Relaxed structures: Cr(110) on LaScO3(010) (orthorhombic perovskite structure)

The metal film is strained to fit the substrate, and the learned potential PET-MAD placed it. DFT then relaxed the substrate's upper half and the film's two nearest planes, with the rest of the film rigid.

The substrate's slab alone (24 La, 72 O and 24 Sc atoms), relaxed in r2SCAN+rVV10:
120
Lattice="0 5.7757 0 -16.9937 0 0 0 0 34.771" pbc="T T F"
Sc -14.254 2.979 5.5
Sc -8.589 2.979 5.5
Sc -2.924 2.979 5.5
O -15.6 1.767 5.837
O -9.936 1.767 5.837
O -4.271 1.767 5.837
O -15.212 4.508 5.894
O -9.547 4.508 5.894
O -3.883 4.508 5.894
O -13.447 2.675 7.278
O -7.783 2.675 7.278
O -2.118 2.675 7.278
La -14.298 0.259 7.429
La -8.633 0.259 7.429
La -2.969 0.259 7.429
La -16.814 3.242 7.424
La -11.15 3.242 7.424
La -5.485 3.242 7.424
O -12.034 5.476 7.501
O -6.37 5.476 7.501
O -0.705 5.476 7.501
O -15.802 1.709 8.992
O -10.138 1.709 8.992
O -4.473 1.709 8.992
O -15.335 4.567 9.017
O -9.67 4.567 9.017
O -4.006 4.567 9.017
Sc -11.384 0.015 9.402
Sc -5.719 0.015 9.402
Sc -0.055 0.015 9.402
Sc -14.127 2.889 9.463
Sc -8.463 2.889 9.463
Sc -2.798 2.889 9.463
O -13.004 1.208 9.883
O -7.339 1.208 9.883
O -1.674 1.208 9.883
O -12.503 4.072 9.923
O -6.839 4.072 9.923
O -1.174 4.072 9.923
O -14.705 3.058 11.447
O -9.04 3.058 11.447
O -3.376 3.058 11.447
O -16.444 0.185 11.461
O -10.779 0.185 11.461
O -5.114 0.185 11.461
La -11.384 2.636 11.471
La -5.719 2.636 11.471
La -0.055 2.636 11.471
La -14.114 5.53 11.47
La -8.449 5.53 11.47
La -2.785 5.53 11.47
O -13.004 1.18 13.063
O -7.339 1.18 13.063
O -1.675 1.18 13.063
O -12.487 4.068 13.063
O -6.822 4.068 13.063
O -1.158 4.068 13.063
Sc -11.329 0 13.481
Sc -5.665 0 13.481
Sc 0 0 13.481
Sc -14.161 2.888 13.481
Sc -8.497 2.888 13.481
Sc -2.832 2.888 13.481
O -15.841 1.713 13.89
O -10.176 1.713 13.89
O -4.512 1.713 13.89
O -15.315 4.601 13.873
O -9.651 4.601 13.873
O -3.986 4.601 13.873
La -14.216 0.25 15.483
La -8.552 0.25 15.483
La -2.887 0.25 15.483
O -13.614 2.701 15.498
O -7.949 2.701 15.498
O -2.284 2.701 15.498
La -16.949 3.132 15.486
La -11.284 3.132 15.486
La -5.62 3.132 15.486
O -11.872 5.603 15.512
O -6.207 5.603 15.512
O -0.543 5.603 15.512
O -15.337 4.589 17.029
O -9.672 4.589 17.029
O -4.008 4.589 17.029
O -15.836 1.677 17.072
O -10.172 1.677 17.072
O -4.507 1.677 17.072
Sc -16.959 5.772 17.495
Sc -11.295 5.772 17.495
Sc -5.63 5.772 17.495
Sc -14.218 2.871 17.555
Sc -8.553 2.871 17.555
Sc -2.889 2.871 17.555
O -12.504 4.096 17.941
O -6.839 4.096 17.941
O -1.175 4.096 17.941
O -12.97 1.177 17.966
O -7.306 1.177 17.966
O -1.641 1.177 17.966
La -11.468 2.628 19.528
La -5.803 2.628 19.528
La -0.139 2.628 19.528
O -14.869 3.187 19.455
O -9.204 3.187 19.455
O -3.539 3.187 19.455
La -13.982 5.421 19.533
La -8.317 5.421 19.533
La -2.653 5.421 19.533
O -16.28 0.211 19.678
O -10.615 0.211 19.678
O -4.951 0.211 19.678
O -12.767 1.119 21.12
O -7.102 1.119 21.12
O -1.438 1.119 21.12
O -12.381 4.155 21.062
O -6.716 4.155 21.062
O -1.052 4.155 21.062
Sc -11.421 5.683 21.456
Sc -5.756 5.683 21.456
Sc -0.091 5.683 21.456

The strained film alone (64 Cr atoms), relaxed in r2SCAN+rVV10:
64
Lattice="0 5.7757 0 -16.9937 0 0 0 0 34.771" pbc="T T F"
Cr -14.543 1.428 23.726
Cr -10.295 1.428 23.726
Cr -6.046 1.428 23.726
Cr -1.798 1.428 23.726
Cr -16.668 2.872 23.726
Cr -12.419 2.872 23.726
Cr -8.171 2.872 23.726
Cr -3.922 2.872 23.726
Cr -14.543 4.316 23.726
Cr -10.295 4.316 23.726
Cr -6.046 4.316 23.726
Cr -1.798 4.316 23.726
Cr -16.668 5.759 23.726
Cr -12.419 5.759 23.726
Cr -8.171 5.759 23.726
Cr -3.922 5.759 23.726
Cr -16.668 1.428 25.805
Cr -12.419 1.428 25.805
Cr -8.171 1.428 25.805
Cr -3.923 1.428 25.805
Cr -14.544 2.872 25.805
Cr -10.295 2.872 25.805
Cr -6.047 2.872 25.805
Cr -1.798 2.872 25.805
Cr -16.668 4.316 25.805
Cr -12.419 4.316 25.805
Cr -8.171 4.316 25.805
Cr -3.923 4.316 25.805
Cr -14.544 5.76 25.805
Cr -10.295 5.76 25.805
Cr -6.047 5.76 25.805
Cr -1.798 5.76 25.805
Cr -14.544 1.428 27.888
Cr -10.295 1.428 27.888
Cr -6.047 1.428 27.888
Cr -1.798 1.428 27.888
Cr -16.668 2.872 27.888
Cr -12.42 2.872 27.888
Cr -8.171 2.872 27.888
Cr -3.923 2.872 27.888
Cr -14.544 4.316 27.888
Cr -10.295 4.316 27.888
Cr -6.047 4.316 27.888
Cr -1.798 4.316 27.888
Cr -16.668 5.76 27.888
Cr -12.42 5.76 27.888
Cr -8.171 5.76 27.888
Cr -3.923 5.76 27.888
Cr -16.668 1.428 29.971
Cr -12.42 1.428 29.971
Cr -8.171 1.428 29.971
Cr -3.923 1.428 29.971
Cr -14.544 2.872 29.971
Cr -10.295 2.872 29.971
Cr -6.047 2.872 29.971
Cr -1.798 2.872 29.971
Cr -16.668 4.316 29.971
Cr -12.42 4.316 29.971
Cr -8.171 4.316 29.971
Cr -3.923 4.316 29.971
Cr -14.544 5.76 29.971
Cr -10.295 5.76 29.971
Cr -6.047 5.76 29.971
Cr -1.798 5.76 29.971
